Relaxed point defects in W3Ni4Pt2 (Cmcm)

Each is one defect in a periodic cell, named by the atoms that it adds and removes. Nearby atoms may have rearranged, and its site needn't be the most stable one. Unless it was free, the lattice is the bulk crystal's, which may come from another functional.

One Ni vacancy (Ni47Pt24W36), relaxed in r2SCAN:
107
Lattice="-7.9727 0 -8.6373 11.959 6.9144 0 11.959 -6.9144 0" pbc="T T T"
W 3.97 -6.021 -7.559
W -0.003 -3.803 -7.561
Ni 2.655 -3.802 -7.56
Ni 5.291 -3.79 -7.559
W 7.953 -3.825 -7.557
Pt -1.408 -1.53 -7.558
Pt 1.399 -1.531 -7.556
Pt 6.565 -1.53 -7.557
Pt 9.366 -1.549 -7.56
W -4.006 -1.372 -7.557
W 3.982 -1.414 -7.557
W 11.957 -1.419 -7.559
Ni -2.668 0.803 -7.555
Ni 2.685 0.808 -7.556
Ni 5.293 0.804 -7.558
Ni 10.654 0.795 -7.56
Ni 13.278 0.805 -7.56
W 0.01 0.883 -7.555
W 7.973 0.88 -7.559
Ni -1.314 3.11 -7.554
Ni 1.325 3.113 -7.556
W 3.999 3.122 -7.555
Ni 6.657 3.118 -7.559
Ni 9.279 3.129 -7.558
Pt 2.582 5.383 -7.558
Pt 5.405 5.414 -7.557
Pt 5.414 -5.402 -5.458
W 7.964 -5.51 -5.43
Ni 1.317 -3.112 -5.399
W 3.993 -3.117 -5.404
Ni 6.642 -3.116 -5.402
Ni 9.289 -3.118 -5.401
W 11.963 -3.112 -5.395
W -0.002 -0.879 -5.395
W 7.971 -0.885 -5.399
W 15.954 -0.878 -5.403
Ni -2.686 -0.798 -5.399
Ni 2.684 -0.801 -5.399
Ni 5.288 -0.796 -5.394
Ni 10.653 -0.803 -5.4
Ni 13.263 -0.8 -5.399
W 3.987 1.424 -5.395
W 11.958 1.418 -5.397
Pt -1.399 1.532 -5.396
Pt 1.406 1.535 -5.392
Pt 6.571 1.535 -5.397
Pt 9.376 1.533 -5.401
Pt 14.543 1.536 -5.391
Ni 2.675 3.803 -5.397
Ni 5.312 3.809 -5.402
W 7.979 3.809 -5.41
Ni 10.641 3.803 -5.399
Ni 6.666 6.11 -5.388
Ni 9.269 -6.111 -3.253
W 7.972 -3.816 -3.257
W 15.958 0.882 -3.251
Ni 5.31 -3.808 -3.244
Ni 10.648 -3.801 -3.241
Ni 13.285 -3.807 -3.232
Pt 1.402 -1.537 -3.245
Pt 6.569 -1.535 -3.239
Pt 9.374 -1.538 -3.241
Pt 14.544 -1.535 -3.241
Pt 17.345 -1.541 -3.231
W 3.987 -1.422 -3.242
W 11.959 -1.42 -3.238
Ni 2.675 0.793 -3.23
Ni 5.285 0.804 -3.226
Ni 10.654 0.798 -3.24
Ni 13.265 0.798 -3.238
Ni 18.617 0.793 -3.247
W 0.013 0.883 -3.227
W 7.973 0.88 -3.239
W 3.986 3.099 -3.221
Ni 6.659 3.113 -3.241
Ni 9.292 3.113 -3.242
W 11.96 3.11 -3.238
Ni 14.635 3.115 -3.235
Pt 10.557 5.384 -3.237
W 7.972 5.493 -3.237
Pt 10.555 -5.38 -1.092
Ni 6.658 -3.111 -1.081
Ni 9.288 -3.113 -1.083
W 11.964 -3.117 -1.076
Ni 14.615 -3.115 -1.076
Ni 17.26 -3.119 -1.077
W 7.973 -0.883 -1.082
W 15.94 -0.88 -1.082
Ni 2.681 -0.805 -1.088
Ni 5.288 -0.799 -1.078
Ni 10.656 -0.802 -1.079
Ni 13.262 -0.798 -1.081
Ni 18.624 -0.802 -1.079
Ni 21.233 -0.796 -1.083
W 11.962 1.423 -1.079
W 19.929 1.418 -1.086
Pt 6.572 1.533 -1.076
Pt 9.378 1.533 -1.081
Pt 14.547 1.536 -1.083
Pt 17.349 1.535 -1.082
W 7.973 3.802 -1.077
Ni 10.644 3.802 -1.079
Ni 13.287 3.81 -1.073
W 15.955 3.809 -1.072
W 11.968 6.037 -1.074
Pt 13.386 -5.402 -1.019
W 3.977 1.404 -1.047
